Relaxed structures: Al0.375Ga0.625N/In0.125Ga0.875N on Al0.375Ga0.625N(0001)

Each layer is strained to the substrate's lattice, and an alloy is one quasirandom cell.

Bulk In0.125Ga0.875N, strained in its (0001) plane (In0.125Ga0.875N), relaxed in r2SCAN+rVV10:
{"group": "Cm", "cell": {"a": 10.919, "b": 6.304, "c": 10.635, "beta": 90.0}, "sites": [["Ga", "2a", 0.1655, 0, 0.6271], ["Ga", "2a", 0.1656, 0.5, 0.1277], ["Ga", "2a", 0.1676, 0, 0.1236], ["Ga", "2a", 0.333, 0, 0.375], ["Ga", "2a", 0.3341, 0, 0.8751], ["Ga", "2a", 0.3362, 0.5, 0.3702], ["Ga", "4b", 0.0821, 0.2495, 0.8791], ["Ga", "4b", 0.0835, 0.2459, 0.3695], ["Ga", "4b", 0.4169, 0.247, 0.1268], ["Ga", "4b", 0.418, 0.2484, 0.6209], ["In", "2a", 0.1625, 0.5, 0.6162], ["In", "2a", 0.334, 0.5, 0.8728], ["N", "2a", 0.1571, 0.5, 0.9451], ["N", "2a", 0.1666, 0, 0.441], ["N", "2a", 0.167, 0.5, 0.4189], ["N", "2a", 0.1677, 0, 0.9397], ["N", "2a", 0.3324, 0, 0.1918], ["N", "2a", 0.3337, 0, 0.6883], ["N", "2a", 0.3344, 0.5, 0.1862], ["N", "2a", 0.3419, 0.5, 0.6763], ["N", "4b", 0.0778, 0.2361, 0.6961], ["N", "4b", 0.0835, 0.247, 0.1875], ["N", "4b", 0.4182, 0.249, 0.4364], ["N", "4b", 0.4204, 0.2343, 0.946]]}

A superlattice of the two layers (8 Al, 36 Ga, 4 In and 48 N atoms), relaxed in r2SCAN:
96
Lattice="6.304 0 0 -3.152 5.4594 0 0 0 31.2824" pbc="T T T"
N 1.546 0.914 0.639
N 4.759 0.915 0.635
N 3.153 3.641 0.574
N 0 3.598 0.801
Al -0.001 1.797 1.292
Ga 3.154 1.819 1.255
Ga -1.593 4.546 1.314
Ga 1.594 4.548 1.309
N -0.002 1.841 3.186
N 3.155 1.819 3.199
N 1.553 4.526 3.245
N -1.552 4.523 3.254
Ga 1.573 0.91 3.845
Al 0.004 3.624 3.833
Ga 4.732 0.906 3.856
Ga 3.15 3.631 3.877
N 0.037 3.653 5.735
N 1.58 0.911 5.776
N 4.727 0.869 5.797
N 3.119 3.651 5.814
Ga 0 1.822 6.409
Ga 3.155 1.813 6.437
Ga -1.565 4.544 6.408
Al 1.569 4.545 6.404
N 0.001 1.781 8.346
N 1.605 4.571 8.294
N 3.152 1.815 8.387
N -1.603 4.571 8.352
Al 1.572 0.911 8.95
Al 4.734 0.904 8.938
Ga 0.006 3.639 8.948
Al 3.146 3.646 8.919
N 1.535 0.932 10.832
N 4.769 0.929 10.825
N 3.148 3.65 10.792
N 0.002 3.602 10.879
Ga 3.153 1.827 11.444
Al -0.001 1.819 11.482
Ga -1.584 4.552 11.473
Ga 1.583 4.554 11.479
N 3.152 1.835 13.374
N -0.001 1.865 13.382
N -1.552 4.532 13.413
N 1.55 4.533 13.416
Ga 1.585 0.915 14.017
Ga 4.717 0.915 14.02
Al -0.001 3.654 14.019
Ga 3.152 3.641 14.055
N 1.669 0.874 15.939
N 4.634 0.874 15.941
N -0.001 3.748 15.898
N 3.151 3.635 16.008
Ga -1.574 4.565 16.628
Ga 1.573 4.565 16.628
In 0 1.828 16.7
Ga 3.151 1.816 16.675
N -1.662 4.61 18.575
N 1.66 4.61 18.575
N 3.151 1.817 18.66
N -0.001 1.729 18.788
Ga 3.151 3.653 19.294
Ga 1.586 0.896 19.363
Ga 4.716 0.896 19.363
In -0.001 3.686 19.419
N 1.581 0.893 21.326
N 4.721 0.893 21.325
N 3.151 3.641 21.275
N -0.001 3.636 21.515
Ga -0.001 1.788 22.018
Ga 3.151 1.824 21.965
Ga -1.604 4.547 22.025
Ga 1.602 4.547 22.025
N 3.152 1.832 23.912
N -0.001 1.808 23.975
N -1.597 4.547 23.96
N 1.596 4.547 23.96
Ga 1.596 0.907 24.591
Ga 4.707 0.907 24.592
Ga 3.152 3.628 24.631
Ga 0 3.652 24.583
N 1.678 0.869 26.513
N 4.626 0.869 26.514
N 0 3.747 26.525
N 3.152 3.628 26.586
Ga -1.579 4.565 27.217
Ga 1.579 4.565 27.217
In 0 1.811 27.269
Ga 3.152 1.811 27.263
N 3.152 1.815 29.249
N -1.665 4.615 29.162
N 1.665 4.614 29.162
N 0.001 1.726 29.357
Ga 3.152 3.653 29.881
Ga 1.582 0.899 29.954
Ga 4.722 0.899 29.952
In 0 3.685 29.985

A superlattice of the two layers (8 Al, 37 Ga, 3 In and 48 N atoms), relaxed in r2SCAN:
96
Lattice="6.304 0 0 -3.152 5.4594 0 0 0 31.2824" pbc="T T T"
N 3.155 1.819 0.608
N -0.002 1.843 0.653
N -1.553 4.524 0.666
N 1.554 4.526 0.657
Ga 1.579 0.907 1.271
Ga 4.726 0.903 1.283
Al 0.004 3.633 1.263
Ga 3.15 3.631 1.296
N 1.583 0.909 3.207
N 4.725 0.868 3.229
N 0.038 3.656 3.168
N 3.119 3.65 3.24
Ga 0.001 1.822 3.84
Ga -1.567 4.543 3.844
Al 1.571 4.544 3.84
Ga 3.155 1.814 3.873
N 1.608 4.568 5.734
N 0.003 1.779 5.783
N 3.153 1.815 5.827
N -1.604 4.569 5.792
Al 1.573 0.909 6.393
Al 4.734 0.902 6.379
Ga 0.007 3.638 6.388
Al 3.148 3.644 6.369
N 3.15 3.646 8.249
N 1.538 0.927 8.28
N 4.769 0.925 8.269
N 0.003 3.6 8.324
Al -0.001 1.816 8.926
Ga 3.155 1.82 8.902
Ga -1.578 4.549 8.933
Ga 1.58 4.552 8.934
N 3.156 1.822 10.841
N -0.002 1.861 10.823
N -1.542 4.527 10.883
N 1.543 4.531 10.877
Ga 1.574 0.916 11.48
Ga 4.731 0.914 11.493
Al 0.003 3.633 11.496
Ga 3.15 3.637 11.504
N 1.582 0.918 13.417
N 4.723 0.878 13.438
N 0.036 3.657 13.404
N 3.118 3.651 13.444
Al 1.582 4.556 14.046
Ga -0.001 1.814 14.059
Ga 3.153 1.82 14.093
Ga -1.582 4.555 14.054
N 1.661 4.602 15.92
N -0.001 1.721 15.987
N -1.662 4.602 15.984
N 3.151 1.819 16.055
Ga 1.566 0.907 16.7
Ga 4.736 0.898 16.687
In 0.01 3.648 16.748
Ga 3.143 3.655 16.679
N 3.146 3.648 18.646
N 1.567 0.909 18.668
N 4.731 0.905 18.66
N -0.001 3.641 18.852
Ga 3.151 1.826 19.31
Ga -0.004 1.799 19.384
Ga -1.603 4.559 19.37
Ga 1.597 4.56 19.376
N -0.002 1.814 21.339
N 3.151 1.833 21.264
N -1.595 4.554 21.311
N 1.591 4.554 21.316
Ga -0.002 3.659 21.947
Ga 1.596 0.912 21.953
Ga 4.705 0.913 21.956
Ga 3.151 3.633 21.983
N 1.676 0.87 23.88
N 4.626 0.87 23.882
N 3.151 3.63 23.944
N -0.001 3.747 23.892
In 0 1.812 24.646
Ga 3.151 1.814 24.63
Ga -1.582 4.565 24.585
Ga 1.58 4.565 24.585
N -1.667 4.612 26.534
N 1.666 4.611 26.534
N 3.151 1.817 26.621
N 0 1.726 26.741
Ga 1.585 0.896 27.327
Ga 4.718 0.896 27.325
Ga 3.152 3.653 27.264
In -0.001 3.687 27.367
N 1.582 0.89 29.295
N 4.722 0.89 29.29
N 3.153 3.639 29.253
N 0 3.636 29.464
Ga 3.153 1.818 29.938
Ga -0.001 1.79 29.979
Ga -1.596 4.544 30.001
Ga 1.597 4.546 29.996
